Relaxed point defects in MgP2Si5 (P-4m2)

Each is one defect in a periodic cell, named by the atoms that it adds and removes. Nearby atoms may have rearranged, and its site needn't be the most stable one. Unless it was free, the lattice is the bulk crystal's, which may come from another functional.

One Mg vacancy (Mg7P16Si40), relaxed in r2SCAN:
63
Lattice="7.6448 7.6448 0 0 15.2897 0 15.2897 15.2897 11.2795" pbc="T T T"
Mg 7.645 11.281 0.019
Mg 7.645 19.298 0.019
P 3.846 5.741 1.614
P 7.645 9.289 1.605
P 3.846 9.548 1.614
P 7.645 13.309 1.592
P 3.799 13.386 1.614
P 3.799 17.193 1.614
P 7.645 17.27 1.592
P 7.645 21.291 1.605
Si 5.768 9.538 2.902
Si 9.522 9.538 2.902
Si 5.722 13.374 2.887
Si 9.567 13.374 2.887
Si 5.722 17.206 2.887
Si 9.567 17.206 2.887
Si 5.768 21.041 2.902
Si 9.522 21.041 2.902
Si 9.555 11.468 4.26
Si 9.549 15.29 4.257
Si 13.362 15.29 4.294
Si 9.555 19.111 4.26
Si 13.379 19.113 4.26
Si 9.573 22.935 4.294
Si 13.386 22.935 4.257
Si 13.379 26.756 4.26
Si 7.645 7.645 5.637
Si 7.645 11.486 5.625
Si 11.467 11.467 5.637
Si 7.645 15.29 5.636
Si 11.448 15.29 5.649
Si 7.645 19.093 5.625
Si 11.467 19.112 5.637
Si 11.486 22.935 5.649
Si 11.466 13.379 7.014
Si 11.466 17.2 7.014
Si 15.29 17.218 6.98
Si 11.469 21.024 7.014
Si 15.29 21.031 7.017
Si 11.469 24.845 7.014
Si 15.29 24.838 7.017
Si 15.29 28.651 6.98
Si 13.396 13.413 8.372
Si 13.396 17.167 8.372
Si 13.374 21.012 8.387
Si 17.206 21.012 8.387
Si 13.374 24.857 8.387
Si 17.206 24.857 8.387
Si 17.183 28.703 8.372
Si 17.183 32.456 8.372
P 13.646 15.29 9.669
P 13.386 19.088 9.66
P 17.193 19.088 9.66
P 13.309 22.935 9.682
P 17.27 22.935 9.682
P 13.386 26.781 9.66
P 17.193 26.781 9.66
P 16.933 30.579 9.669
Mg 19.112 19.112 11.276
Mg 15.29 22.935 11.277
Mg 19.298 22.935 11.255
Mg 19.112 26.757 11.276
Mg 18.927 30.579 11.255
